Relaxed point defects in CdAl4As4S (R3m)

Each is one defect in a periodic cell, named by the atoms that it adds and removes. Nearby atoms may have rearranged, and its site needn't be the most stable one. Unless it was free, the lattice is the bulk crystal's, which may come from another functional.

One interstitial As atom (Al28As29Cd7S7, charge -1), loosely relaxed in r2SCAN+rVV10:
71
Lattice="-8.0342 -6.9578 0 2.0086 -10.4368 0 0 -2.3193 16.5098" pbc="T T T"
Cd -0.045 -0.06 0.015
Cd -4.264 -14.096 0.141
Cd -5.859 -10.439 0.075
Cd -0.019 -6.824 0.083
As -2.018 -10.477 2.546
As -4.005 -6.969 2.549
As -6.041 -17.417 2.599
As -6.025 -10.456 2.628
As -0.018 -6.969 2.64
As -2.022 -3.493 2.565
As -4.064 -13.958 2.679
Al -6.003 -8.119 3.333
Al -6.058 -15.117 3.428
Al -4.018 -11.617 3.377
Al -0.015 -11.62 3.368
Al -2.02 -8.171 3.352
Al -4.017 -4.665 3.363
Al -0.015 -4.653 3.379
As -4.047 -11.612 5.829
As -0.015 -11.615 5.824
As -2.018 -8.174 5.813
As -5.977 -8.1 5.775
As -4.03 -4.662 5.827
As -0.016 -4.653 5.83
As -6.054 -15.103 5.88
Al 0.055 -2.3 6.514
Al -2.037 -12.773 6.606
Al -2.02 -5.858 6.592
Al -4.023 -16.254 6.657
Al -6.043 -12.774 6.657
Al -4.021 -9.306 6.661
Al -0.012 -9.315 6.672
As 0.067 -2.295 8.919
As -2.086 -12.769 9.047
As -2.046 -5.894 9.03
As -4.053 -16.267 9.117
As -6.058 -12.773 9.117
As -4.033 -9.321 9.125
As -0.017 -9.308 9.129
Al -2.026 -3.525 9.534
Al -4.047 -13.955 9.917
Al -2.003 -10.476 9.936
Al -4.053 -6.995 9.906
Al -0.021 -6.977 9.927
Al -6.052 -17.453 9.964
Al -6.061 -10.461 9.956
As -1.123 -2.972 11.597
As -5.996 -17.319 12.441
As -4.061 -13.903 12.375
As -5.957 -10.506 12.433
As -1.923 -10.477 12.387
As -4.042 -7.034 12.363
As -0.052 -6.917 12.38
Al -6.06 -15.012 13.179
Al 0.068 -11.655 13.217
Al -3.912 -11.597 13.186
Al -6.042 -8.174 13.161
Al -2 -8.145 13.16
Al -0.041 -4.606 13.214
Al -2.287 -15.262 13.337
As -0.301 -14.084 13.624
S -6.041 -15.033 15.444
S -3.885 -11.618 15.445
S -6.048 -8.202 15.432
S -2.024 -8.07 15.419
S 0.063 -11.418 15.542
S 0.169 -4.719 15.534
S -2.274 -15.258 15.644
Cd -1.876 -12.834 16.462
Cd -3.993 -9.287 16.487
Cd -2.006 -5.728 16.477

One interstitial As atom (Al28As29Cd7S7, charge -3), relaxed in r2SCAN+rVV10:
71
Lattice="-8.0342 -6.9578 0 2.0086 -10.4368 0 0 -2.3193 16.5098" pbc="T T T"
Cd -4.411 -14.217 0.068
Cd -1.347 -3.611 0.172
As -6.016 -17.477 2.468
As -5.959 -10.532 2.479
As -1.964 -10.516 2.541
As -4.001 -7.022 2.529
As -4.021 -14.003 2.616
As 0.005 -7.031 2.571
As -1.943 -3.57 2.674
Al -6.019 -15.182 3.342
Al -3.991 -11.65 3.348
Al -6.004 -8.208 3.267
Al -1.995 -8.201 3.333
Al -3.992 -4.723 3.338
Al 0.047 -11.652 3.366
Al 0.089 -4.716 3.369
As -6.015 -8.111 5.744
As -6.044 -15.092 5.813
As -4.03 -11.589 5.807
As 0.012 -11.595 5.827
As -2.028 -8.135 5.803
As 0.029 -4.656 5.827
As -4.021 -4.639 5.801
Al -4.016 -16.239 6.613
Al -2.024 -12.742 6.589
Al -4.037 -9.271 6.647
Al -0.01 -9.275 6.643
Al -2.004 -5.811 6.608
Al 0.042 -2.315 6.586
Al -6.013 -12.77 6.65
As -2.079 -12.675 9.008
As -2.044 -5.744 9.047
As 0.02 -2.254 9.005
As -4.03 -16.164 9.065
As -6.057 -12.71 9.096
As -4.07 -9.202 9.109
As -0.027 -9.203 9.083
Al -2.039 -3.362 9.739
Al -6.033 -17.343 9.86
Al -4.042 -13.848 9.935
Al -2.034 -10.369 9.881
Al -0.042 -6.878 9.946
Al -6.067 -10.396 9.957
Al -4.043 -6.87 9.963
As -0.048 -13.798 12.09
As -6.049 -17.321 12.282
As -2.055 -10.335 12.305
As -4.055 -13.839 12.373
As -6.144 -10.42 12.404
As -0.057 -6.851 12.385
As -4.078 -6.807 12.419
Al -0.03 -11.563 13.039
Al -6.062 -8.079 13.097
Al -6.094 -15.027 13.162
Al -4.044 -11.498 13.17
Al -2.062 -8.021 13.162
Al -2.006 -14.897 13.399
Al -0.164 -4.584 13.454
As -2.115 -4.368 14.885
S -3.547 -11.405 15.347
S 0.136 -11.444 15.306
S -6.346 -15.264 15.373
S -6.176 -8.246 15.357
S -2.174 -8.053 15.425
S -3.153 -14.709 15.516
S -7.136 -11.896 15.558
Cd -0.132 -2.722 16.333
Cd -5.126 -13.151 16.435
Cd -1.5 -13.066 16.482
Cd -4.156 -9.272 16.451
Cd -0.308 -9.316 16.504

One interstitial As atom (Al28As29Cd7S7, charge +2, atomic moments summing to 0.5 μB), relaxed in r2SCAN+rVV10:
71
Lattice="-8.0342 -6.9578 0 2.0086 -10.4368 0 0 -2.3193 16.5098" pbc="T T T"
As 1.865 -10.485 2.432
As -6.034 -10.591 2.492
As -0.145 -6.962 2.535
As -1.922 -3.432 2.493
As -4.016 -13.976 2.573
As -2.089 -10.464 2.552
As -4.041 -6.959 2.567
Al -6.167 -8.316 3.243
Al -6.197 -15.092 3.29
Al -4.023 -11.632 3.435
Al -0.087 -11.597 3.364
Al -2.043 -8.187 3.444
Al -0.014 -4.671 3.376
Al -3.8 -4.54 3.432
As -5.926 -5.856 4.063
As -5.998 -15.058 5.818
As 0.014 -11.563 5.81
As -6.008 -8.103 5.79
As 0.055 -4.611 5.821
As -3.989 -11.57 5.864
As -1.969 -8.084 5.868
As -3.879 -4.556 5.935
Al -0.015 -2.298 6.637
Al -5.983 -12.724 6.659
Al -1.961 -12.674 6.709
Al 0.03 -9.281 6.658
Al -3.963 -9.248 6.652
Al -1.9 -5.78 6.71
Al -3.93 -16.171 6.754
As -6.018 -12.76 9.103
As -1.998 -12.733 9.138
As -4.023 -9.256 9.092
As 0.015 -9.269 9.099
As -1.981 -5.792 9.141
As 0.01 -2.305 9.081
As -4.003 -16.221 9.166
Al -6.023 -17.398 9.911
Al -4.003 -13.889 9.932
Al -6.017 -10.434 9.886
Al -2.003 -10.412 9.903
Al -3.987 -6.955 9.925
Al 0.026 -6.966 9.926
Al -1.99 -3.467 9.91
As -6.029 -10.437 12.34
As -6.035 -17.398 12.359
As -4.023 -13.906 12.384
As -0.002 -13.913 12.364
As -2.022 -10.42 12.353
As -4.019 -6.952 12.375
As 0.005 -6.97 12.378
Al -2.008 -15.071 13.148
Al -4.018 -11.584 13.144
Al -0.015 -11.593 13.121
Al -6.028 -8.124 13.116
Al 0.006 -4.645 13.115
Al -6.017 -15.091 13.153
Al -2.011 -8.117 13.151
S -6.026 -15.114 15.427
S -2.033 -15.068 15.424
S -4.031 -11.568 15.421
S -0.064 -11.579 15.387
S -6.078 -8.132 15.39
S -2.042 -8.12 15.424
S 0.004 -4.668 15.381
Cd -6.023 -12.78 16.419
Cd 1.928 -12.78 16.362
Cd -4.078 -9.244 16.446
Cd -2.021 -5.792 16.424
Cd -4.013 -16.279 16.465
Cd -2.038 -12.751 16.483
Cd -0.025 -9.277 16.463

One interstitial As atom (Al28As29Cd7S7, charge -2, atomic moments summing to 0.6 μB), relaxed in r2SCAN+rVV10:
71
Lattice="-8.0342 -6.9578 0 2.0086 -10.4368 0 0 -2.3193 16.5098" pbc="T T T"
Cd -0.157 -6.887 0.023
Cd -4.243 -14.234 0.081
Cd -1.544 -3.698 0.211
As -6.015 -17.462 2.481
As -5.968 -10.518 2.52
As -1.97 -10.499 2.529
As -3.998 -7.014 2.539
As -4.007 -13.99 2.626
As 0.014 -7.017 2.591
As -1.95 -3.567 2.717
Al -6.011 -15.168 3.35
Al -6.005 -8.187 3.282
Al -1.993 -8.191 3.342
Al -3.98 -11.64 3.351
Al 0.042 -11.637 3.357
Al -3.993 -4.72 3.367
Al 0.081 -4.712 3.395
As -6.036 -15.093 5.815
As -4.018 -11.594 5.808
As 0.012 -11.59 5.818
As -6.014 -8.115 5.751
As -2.019 -8.132 5.808
As 0.031 -4.654 5.842
As -4.017 -4.648 5.821
Al -4.013 -16.247 6.613
Al -6.007 -12.772 6.64
Al -2.01 -12.748 6.589
Al -4.029 -9.275 6.635
Al -0.004 -9.276 6.642
Al -1.997 -5.813 6.619
Al 0.037 -2.312 6.584
As -2.054 -12.69 9.014
As 0.025 -2.256 9.01
As -4.022 -16.182 9.06
As -6.053 -12.717 9.082
As -4.059 -9.219 9.096
As -0.021 -9.216 9.088
As -2.031 -5.753 9.062
Al -2.014 -3.378 9.753
Al -6.025 -17.346 9.859
Al -4.037 -13.859 9.884
Al -6.058 -10.405 9.936
Al -2.03 -10.385 9.872
Al -4.033 -6.892 9.938
Al -0.029 -6.894 9.938
As -0.036 -13.794 12.133
As -6.033 -17.32 12.289
As -4.039 -13.853 12.311
As -2.058 -10.364 12.306
As -6.143 -10.43 12.385
As -4.056 -6.857 12.396
As -0.051 -6.872 12.389
Al -6.052 -15.015 13.143
Al -4.056 -11.537 13.128
Al -0.017 -11.531 13.055
Al -6.054 -8.095 13.106
Al -2.046 -8.059 13.147
Al -1.989 -14.952 13.272
Al -0.192 -4.586 13.384
As -2.246 -4.326 15.042
S 0.146 -11.366 15.309
S -6.167 -15.208 15.391
S -2.981 -14.813 15.381
S -3.697 -11.498 15.359
S -6.162 -8.275 15.365
S -2.136 -8.147 15.408
S -7.358 -11.858 15.518
Cd -0.183 -2.641 16.373
Cd -5.339 -13.057 16.481
Cd -1.646 -12.85 16.451
Cd -4.135 -9.294 16.47

One interstitial Cd atom (Al28As28Cd8S7, charge +2), loosely relaxed in r2SCAN+rVV10:
71
Lattice="-8.0342 -6.9578 0 2.0086 -10.4368 0 0 -2.3193 16.5098" pbc="T T T"
Cd -6.016 -5.774 1.477
As -6.045 -10.435 2.545
As -1.995 -10.422 2.52
As -1.989 -3.49 2.546
As -6.064 -17.402 2.612
As -4.005 -13.854 2.633
As -3.974 -6.989 2.619
As 0.011 -6.922 2.553
Al -0.082 -11.659 3.393
Al -4.011 -11.463 3.392
Al -1.888 -8.161 3.397
Al 0.012 -4.631 3.4
Al -6.079 -15.025 3.465
Al -6.021 -8.187 3.458
Al -3.935 -4.611 3.465
As -4.01 -11.589 5.825
As 0.01 -11.581 5.826
As -2.009 -8.104 5.829
As 0.007 -4.628 5.838
As -6.023 -15.063 5.883
As -6.022 -8.112 5.878
As -4.005 -4.629 5.883
Al -1.993 -12.739 6.649
Al -4.004 -16.23 6.666
Al -6.016 -12.736 6.653
Al -4 -9.277 6.652
Al 0 -9.271 6.654
Al -1.983 -5.793 6.657
Al 0.004 -2.321 6.654
As -4.003 -16.229 9.106
As -6.01 -12.744 9.097
As -1.994 -12.743 9.094
As -4.004 -9.271 9.097
As 0.009 -9.271 9.097
As -1.992 -5.793 9.1
As 0.009 -2.308 9.097
Al -6.01 -17.388 9.885
Al -3.996 -13.908 9.881
Al -6.01 -10.429 9.885
Al -1.992 -10.431 9.889
Al -3.994 -6.955 9.885
Al 0.022 -6.953 9.883
Al -1.991 -3.474 9.882
As -6.01 -17.384 12.347
As -3.998 -13.911 12.34
As -6.01 -10.433 12.348
As -1.994 -10.432 12.345
As -3.993 -6.953 12.347
As 0.019 -6.953 12.34
As -1.992 -3.471 12.34
Al -6.001 -15.066 13.106
Al -1.985 -15.069 13.101
Al -3.993 -11.597 13.103
Al 0.021 -11.593 13.1
Al -6.002 -8.113 13.073
Al -1.978 -8.119 13.108
Al 0.016 -4.638 13.101
S -1.941 -15.052 15.38
S -6.034 -15.039 15.384
S -4.01 -11.639 15.381
S -0.009 -11.554 15.379
S -6 -8.102 15.383
S -1.949 -8.107 15.386
S 0.002 -4.674 15.379
Cd -3.99 -16.025 16.427
Cd 1.881 -12.838 16.399
Cd -3.851 -9.366 16.411
Cd -6.024 -12.735 16.484
Cd -1.981 -12.744 16.452
Cd 0.042 -9.267 16.491
Cd -1.996 -5.818 16.484

One interstitial Al atom (Al29As28Cd7S7, charge +3), relaxed in r2SCAN+rVV10:
71
Lattice="-8.0342 -6.9578 0 2.0086 -10.4368 0 0 -2.3193 16.5098" pbc="T T T"
As -2.018 -3.483 2.537
As -6.004 -17.384 2.555
As -4.054 -13.895 2.555
As -6.009 -10.423 2.559
As -2.049 -10.422 2.558
As -4.028 -6.99 2.56
As -0.015 -6.996 2.554
Al -6.028 -15.08 3.337
Al -0.007 -11.483 3.27
Al -4.122 -4.698 3.27
Al 0.098 -4.706 3.274
Al -4.021 -11.601 3.356
Al -6.031 -8.125 3.356
Al -2.014 -8.12 3.355
Al -2.018 -3.469 4.967
As -6.031 -15.071 5.806
As -4.057 -11.566 5.818
As -0.015 -11.61 5.836
As -2.024 -8.153 5.817
As -5.996 -8.107 5.818
As -4.012 -4.624 5.83
As -0.017 -4.634 5.832
Al -4.102 -16.283 6.713
Al -5.94 -12.808 6.717
Al -4.017 -9.277 6.703
Al 0.002 -9.176 6.711
Al -2.005 -5.905 6.746
Al 0.092 -2.272 6.748
Al -2.111 -12.702 6.752
As -4.003 -16.22 9.127
As -6.047 -12.75 9.132
As -4.021 -9.273 9.133
As 0 -9.289 9.126
As -2.013 -12.752 9.16
As -2.01 -5.798 9.156
As -0.002 -2.314 9.156
Al -6.009 -17.385 9.94
Al -4.026 -13.909 9.946
Al -6.014 -10.434 9.947
Al -2.013 -10.427 9.948
Al -4.013 -6.967 9.953
Al 0.001 -6.972 9.952
Al -2.005 -3.481 9.954
As -6.019 -17.391 12.382
As -4.022 -13.911 12.388
As -6.023 -10.435 12.389
As -2.006 -10.436 12.39
As -4.016 -6.954 12.397
As -0.003 -6.96 12.398
As -2.008 -3.48 12.397
Al -6.02 -15.079 13.162
Al -2.01 -15.072 13.162
Al -4.011 -11.596 13.164
Al 0.011 -11.596 13.156
Al -6.019 -8.119 13.163
Al -2.006 -8.125 13.168
Al 0.012 -4.639 13.161
S -6.028 -15.075 15.426
S -2.039 -15.047 15.443
S -4.018 -11.594 15.427
S 0.004 -11.594 15.422
S -6.026 -8.113 15.428
S -2.013 -8.15 15.448
S 0.038 -4.623 15.441
Cd -2.007 -5.792 16.272
Cd -6.027 -19.69 16.481
Cd -4.036 -16.246 16.481
Cd -5.996 -12.777 16.486
Cd -2.004 -12.718 16.485
Cd -4.048 -9.291 16.487
Cd 0.023 -9.288 16.481

S in place of one Al atom (Al27As28Cd7S8, charge +3), relaxed in r2SCAN+rVV10:
70
Lattice="-8.0342 -6.9578 0 2.0086 -10.4368 0 0 -2.3193 16.5098" pbc="T T T"
As -2.053 -10.532 2.521
As -6.086 -10.362 2.512
As -3.912 -6.947 2.515
As -2.021 -3.467 2.508
As -5.996 -17.363 2.571
As -4.055 -13.929 2.559
As -0.026 -6.973 2.571
S -6.011 -15.077 3.403
Al -0.05 -11.615 3.426
Al -4.108 -11.529 3.423
Al -2.022 -8.253 3.432
Al -5.889 -8.086 3.429
Al -3.957 -4.692 3.428
Al 0.006 -4.581 3.421
As -4.014 -11.576 5.842
As -0.005 -11.61 5.843
As -6.02 -8.128 5.847
As -3.997 -4.621 5.846
As -0.029 -4.615 5.841
As -6.026 -15.073 5.884
As -2.029 -8.113 5.85
Al -3.93 -16.275 6.648
Al -6.033 -12.658 6.636
Al -0.074 -9.32 6.648
Al -2.012 -12.751 6.67
Al -4.014 -9.275 6.687
Al -2.002 -5.8 6.674
Al 0.002 -2.308 6.673
As -4.037 -16.22 9.09
As -6.029 -12.781 9.077
As -2.008 -12.747 9.105
As -4.02 -9.276 9.115
As 0.027 -9.255 9.091
As -2.017 -5.794 9.108
As -0.004 -2.322 9.108
Al -6.018 -17.404 9.906
Al -4.006 -13.91 9.901
Al -6.024 -10.445 9.89
Al -1.995 -10.429 9.89
Al -4.017 -6.959 9.9
Al -0.006 -6.945 9.908
Al -2.01 -3.481 9.913
As -6.029 -10.448 12.344
As -1.996 -10.427 12.346
As -6.025 -17.395 12.364
As -4.021 -13.917 12.354
As -0.013 -13.918 12.373
As -4.016 -6.959 12.359
As 0.001 -6.944 12.366
Al -6.024 -15.074 13.122
Al -2.019 -15.086 13.139
Al -4.004 -11.595 13.104
Al 0.004 -11.6 13.127
Al -6.016 -8.129 13.108
Al -1.994 -8.12 13.134
Al 0.001 -4.625 13.14
S -2.047 -15.1 15.427
S -6.03 -15.048 15.409
S -4.008 -11.592 15.381
S -0.02 -11.607 15.415
S -5.997 -8.144 15.396
S -1.97 -8.119 15.42
S -0.005 -4.601 15.427
Cd -6.022 -19.661 16.42
Cd -4.069 -16.278 16.405
Cd -2.032 -12.771 16.44
Cd -6.014 -12.724 16.429
Cd -3.98 -9.291 16.433
Cd 0.04 -9.299 16.431
Cd -2.011 -5.792 16.421

Cd in place of one S atom (Al28As28Cd8S6, charge -2), loosely relaxed in r2SCAN+rVV10:
70
Lattice="-8.0342 -6.9578 0 2.0086 -10.4368 0 0 -2.3193 16.5098" pbc="T T T"
Cd -6.315 -10.999 0.078
Cd -3.934 -13.658 0.198
Cd -0.194 -6.09 0.299
As -5.977 -17.429 2.524
As -1.97 -10.481 2.533
As -3.981 -7.019 2.535
As -5.965 -10.479 2.632
As -1.935 -3.537 2.552
As 0.008 -7.045 2.701
As -3.906 -13.977 2.762
Al 0.054 -11.637 3.304
Al -5.964 -15.129 3.364
Al -3.959 -11.637 3.398
Al -5.981 -8.164 3.35
Al -1.997 -8.193 3.39
Al -3.914 -4.714 3.38
Al 0.077 -4.706 3.407
As -6.015 -15.117 5.832
As 0.029 -11.62 5.777
As -6.012 -8.141 5.818
As -3.96 -4.688 5.834
As 0.018 -4.688 5.849
As -3.98 -11.614 5.861
As -2.025 -8.161 5.853
Al -3.983 -16.26 6.61
Al -5.99 -12.795 6.627
Al -1.955 -12.793 6.601
Al 0.003 -9.315 6.623
Al 0.02 -2.37 6.582
Al -4.017 -9.308 6.669
Al -1.98 -5.843 6.651
As 0.002 -2.401 9.011
As -4.022 -16.263 9.052
As -6.026 -12.795 9.084
As -1.982 -12.772 9.051
As -4.028 -9.303 9.121
As -0.016 -9.309 9.08
As -2.039 -5.815 9.084
Al -6.022 -17.489 9.776
Al -3.984 -13.939 9.854
Al -6.026 -10.479 9.901
Al -2.011 -10.476 9.919
Al -4.034 -6.974 9.902
Al -0.032 -6.972 9.87
Al -2 -3.495 9.904
As -6.025 -17.494 12.165
As -4.02 -13.942 12.276
As -4.045 -6.938 12.343
As -0.09 -6.92 12.286
As -0.015 -13.887 12.367
As -2.054 -10.469 12.382
As -6.034 -10.449 12.353
Al -6.096 -15.142 12.853
Al -2.014 -15.064 13.176
Al -4.064 -11.673 13.188
Al 0.02 -11.544 13.173
Al -6.034 -8.121 13.155
Al -2.054 -8.135 13.152
Al -0.014 -4.624 13.174
Cd -6.049 -15.722 15.241
S -1.86 -14.941 15.425
S -4.203 -11.896 15.442
S 0.068 -11.2 15.421
S -2.329 -8.173 15.382
S -5.998 -8.038 15.404
S 0.06 -4.528 15.414
Cd -1.907 -12.561 16.436
Cd 1.969 -12.604 16.427
Cd -4.238 -9.55 16.446
Cd -1.931 -5.811 16.44

Cd in place of one S atom (Al28As28Cd8S6, charge -1, atomic moments summing to 0.4 μB), relaxed in r2SCAN+rVV10:
70
Lattice="-8.0342 -6.9578 0 2.0086 -10.4368 0 0 -2.3193 16.5098" pbc="T T T"
Cd -3.761 -13.88 0.058
Cd -6.442 -10.882 0.059
Cd -0.22 -6.12 0.341
As -5.995 -17.426 2.531
As -1.985 -10.468 2.537
As -3.954 -13.963 2.637
As -5.997 -10.467 2.611
As -3.999 -7.016 2.553
As -1.951 -3.534 2.558
As -0.02 -7.031 2.733
Al 0.037 -11.629 3.309
Al -5.987 -15.125 3.351
Al -3.985 -11.629 3.353
Al -6.001 -8.16 3.356
Al -2.021 -8.188 3.415
Al -3.954 -4.697 3.354
Al 0.059 -4.693 3.436
As -6.01 -15.111 5.821
As -3.996 -11.621 5.824
As 0.023 -11.618 5.778
As -6.02 -8.142 5.819
As -3.985 -4.675 5.815
As -2.03 -8.161 5.869
As 0.004 -4.676 5.871
Al -3.989 -16.264 6.61
Al -5.999 -12.793 6.623
Al -1.97 -12.782 6.589
Al 0.008 -9.311 6.617
Al 0.013 -2.357 6.6
Al -4.025 -9.318 6.657
Al -1.999 -5.838 6.651
As -1.979 -12.762 9.04
As 0.013 -2.382 9.035
As -4.011 -16.262 9.057
As -6.023 -12.796 9.083
As -4.022 -9.307 9.112
As -0.009 -9.304 9.08
As -2.021 -5.812 9.098
Al -6.016 -17.468 9.794
Al -3.974 -13.935 9.829
Al -6.016 -10.482 9.897
Al -2.007 -10.471 9.916
Al -4.019 -6.979 9.896
Al -0.014 -6.981 9.898
Al -1.995 -3.485 9.894
As -6.002 -17.49 12.203
As -3.957 -13.924 12.256
As -4.017 -6.954 12.346
As -0.026 -6.964 12.35
As 0.015 -13.888 12.356
As -6.019 -10.463 12.351
As -2.039 -10.474 12.387
Al -5.969 -15.141 12.871
Al -1.975 -15.072 13.146
Al -6.008 -8.14 13.144
Al -4.047 -11.668 13.193
Al 0.028 -11.554 13.175
Al -2.029 -8.149 13.168
Al 0.003 -4.638 13.162
Cd -6.059 -15.681 15.319
S -1.879 -14.902 15.402
S -4.223 -11.913 15.443
S 0.065 -11.18 15.419
S -2.318 -8.163 15.407
S -5.991 -8.138 15.4
S -0.016 -4.511 15.409
Cd 1.934 -12.602 16.454
Cd -1.921 -12.519 16.455
Cd -4.196 -9.589 16.485
Cd -1.986 -5.798 16.459

Cd in place of one As atom (Al28As27Cd8S7, charge +1), relaxed in r2SCAN+rVV10:
70
Lattice="-8.0342 -6.9578 0 2.0086 -10.4368 0 0 -2.3193 16.5098" pbc="T T T"
Cd -3.981 -13.956 0
Cd -1.971 -3.478 0.013
As -6.077 -10.525 2.481
As -2.213 -10.422 2.542
As -0.124 -6.866 2.53
As -3.915 -6.826 2.484
As -4.155 -14.062 2.575
Cd 1.919 -10.409 2.619
As -2.04 -3.263 2.59
Al -5.797 -8.203 3.101
Al -4.147 -11.707 3.368
Al -2.055 -8.102 3.373
Al -4.039 -4.547 3.38
Al -0.101 -4.541 3.364
Al -6.273 -14.869 3.568
Al -0.313 -11.441 3.58
As -6.129 -8.054 5.617
As -4.091 -11.584 5.818
As -2.075 -8.08 5.823
As -4.068 -4.596 5.828
As -0.054 -4.603 5.81
As -6.114 -15.024 5.957
As -0.106 -11.558 5.968
Al -4.057 -16.222 6.594
Al -4.1 -9.242 6.563
Al -2.052 -5.76 6.627
Al -0.037 -2.286 6.59
Al -6.087 -12.691 6.687
Al -2.106 -12.744 6.702
Al -0.096 -9.235 6.722
As -4.043 -9.262 9.045
As -4.036 -16.245 9.059
As -2.044 -12.752 9.14
As -6.042 -12.735 9.124
As -2.017 -5.774 9.076
As -0.001 -2.306 9.054
As -0.034 -9.266 9.151
Al -6.034 -17.401 9.89
Al -4.036 -13.936 9.903
Al -6.027 -10.418 9.897
Al -2.033 -10.434 9.93
Al -4.012 -6.949 9.863
Al -0.012 -6.943 9.9
Al -2.005 -3.462 9.889
As -5.992 -17.43 12.349
As -3.961 -6.969 12.318
As 0.039 -6.978 12.341
As -3.989 -13.944 12.36
As -5.98 -10.45 12.352
As -1.96 -10.463 12.409
As -1.975 -3.493 12.356
Al -5.986 -15.115 13.118
Al -1.968 -15.104 13.14
Al -5.958 -8.128 13.092
Al -1.955 -8.129 13.143
Al 0.046 -4.667 13.103
Al -3.972 -11.626 13.152
Al 0.075 -11.642 13.218
S -5.834 -8.101 15.346
S -5.974 -15.168 15.38
S -1.978 -15.115 15.415
S -3.93 -11.647 15.423
S -1.867 -8.109 15.41
S 0.065 -4.77 15.36
S 0.246 -11.752 15.506
Cd -5.94 -12.867 16.419
Cd -3.851 -9.307 16.422
Cd -1.871 -12.798 16.48
Cd -7.552 -9.524 16.488
Cd 0.088 -9.398 16.469

Cd in place of one As atom (Al28As27Cd8S7, charge +3), relaxed in r2SCAN+rVV10:
70
Lattice="-8.0342 -6.9578 0 2.0086 -10.4368 0 0 -2.3193 16.5098" pbc="T T T"
As -3.969 -13.927 2.526
As -6.071 -10.498 2.532
As -2.067 -10.409 2.545
As -3.956 -6.917 2.534
As -0.026 -6.932 2.542
As -2.006 -3.518 2.538
Al -4.049 -11.614 3.37
Al -1.982 -8.112 3.411
Al -4.008 -4.646 3.413
Al -0.025 -4.63 3.423
Al -6.017 -14.671 3.475
Al -0.368 -11.797 3.477
Al -5.639 -8.336 3.468
Cd -6.017 -17.401 3.839
As -4.028 -11.599 5.82
As -2.027 -8.102 5.846
As -4.005 -4.629 5.845
As -6.029 -15.07 5.887
As -0.001 -11.588 5.883
As -6.043 -8.111 5.87
As -0.01 -4.654 5.852
Al -3.974 -16.208 6.697
Al -2.051 -12.775 6.687
Al -6.022 -12.707 6.698
Al -3.977 -9.309 6.682
Al -0.041 -9.249 6.698
Al -2.011 -5.797 6.685
Al -0.002 -2.372 6.698
As -4.021 -16.233 9.124
As -6.027 -12.756 9.127
As -2.006 -12.748 9.119
As -4.034 -9.272 9.114
As -0.003 -9.278 9.123
As -2.009 -5.792 9.117
As -0.002 -2.314 9.127
Al -6.022 -17.395 9.92
Al -4.01 -13.915 9.913
Al -6.029 -10.44 9.925
Al -2.014 -10.431 9.905
Al -4.007 -6.953 9.906
Al -0.002 -6.96 9.908
Al -2.003 -3.48 9.92
As -6.024 -17.403 12.381
As -4.014 -13.915 12.362
As 0.005 -13.907 12.38
As -6.034 -10.436 12.385
As -2.033 -10.427 12.355
As 0.003 -6.979 12.356
As -4 -6.944 12.356
Al -6.012 -15.081 13.126
Al -2.003 -15.07 13.132
Al -4.019 -11.605 13.134
Al -0.026 -11.578 13.12
Al -5.99 -8.104 13.119
Al -2.003 -8.119 13.138
Al 0.001 -4.676 13.119
S -6.023 -15.056 15.4
S -2.019 -15.086 15.406
S -3.997 -11.607 15.41
S -0.076 -11.537 15.421
S -5.937 -8.08 15.417
S -2.003 -8.121 15.41
S -0.01 -4.736 15.418
Cd 0.001 -2.323 15.81
Cd -4.046 -16.194 16.462
Cd -5.97 -12.753 16.467
Cd -2.026 -12.808 16.479
Cd -3.962 -9.325 16.47
Cd 0.023 -9.209 16.477
Cd -2.073 -5.826 16.472

Cd in place of one As atom (Al28As27Cd8S7, charge -1), loosely relaxed in r2SCAN+rVV10:
70
Lattice="-8.0342 -6.9578 0 2.0086 -10.4368 0 0 -2.3193 16.5098" pbc="T T T"
Cd -4.068 -13.988 0.036
Cd -6.048 -10.4 0.03
Cd 0.013 -6.988 0.017
Cd -1.991 -3.438 0.04
Cd -5.847 -17.558 2.35
As -4.159 -14.127 2.615
As -6.012 -10.404 2.601
As -2.209 -10.443 2.562
As 0.017 -6.915 2.593
As -3.858 -6.843 2.556
As -1.971 -3.216 2.612
Al -1.98 -8.108 3.334
Al -0.025 -4.546 3.349
Al -4.141 -11.749 3.356
Al -0.09 -11.218 3.404
Al -5.814 -8.041 3.42
Al -3.975 -4.537 3.353
Al -6.24 -15.287 3.531
As -4.018 -11.625 5.826
As -1.983 -8.131 5.816
As -4.001 -4.629 5.824
As 0.011 -4.623 5.819
As -6.028 -15.085 5.946
As -0.008 -11.578 5.853
As -5.946 -8.133 5.877
Al -3.977 -16.251 6.643
Al -2 -12.764 6.643
Al -3.967 -9.307 6.644
Al -1.986 -5.805 6.599
Al 0.031 -2.298 6.599
Al -6.022 -12.748 6.654
Al -0.001 -9.293 6.695
As -3.991 -16.234 9.103
As -6.02 -12.756 9.107
As -2.01 -12.76 9.101
As -3.992 -9.284 9.095
As -0.005 -9.297 9.129
As -1.988 -5.8 9.058
As 0.008 -2.317 9.07
Al -6.001 -17.398 9.89
Al -4.006 -13.922 9.914
Al -6.008 -10.434 9.883
Al -2.01 -10.448 9.916
Al -3.978 -6.961 9.884
Al 0.01 -6.978 9.879
Al -1.997 -3.487 9.878
As -6.019 -17.399 12.341
As -6.021 -10.442 12.328
As -3.986 -6.954 12.333
As 0.005 -6.999 12.316
As -2.015 -3.488 12.333
As -4.018 -13.921 12.372
As -2.037 -10.43 12.352
Al -0.018 -11.592 13.087
Al -5.993 -8.117 13.101
Al 0.008 -4.683 13.062
Al -6.018 -15.09 13.164
Al -2.003 -15.087 13.165
Al -4.024 -11.603 13.166
Al -1.994 -8.119 13.176
S -0.089 -11.555 15.314
S -6.019 -8.122 15.326
S -0.004 -4.762 15.279
S -6.027 -15.066 15.423
S -2.044 -15.112 15.427
S -4.024 -11.597 15.42
S -2.006 -8.099 15.435
Cd -0.092 -2.399 16.302
Cd -1.981 -12.78 16.508
Cd -4.059 -9.268 16.503
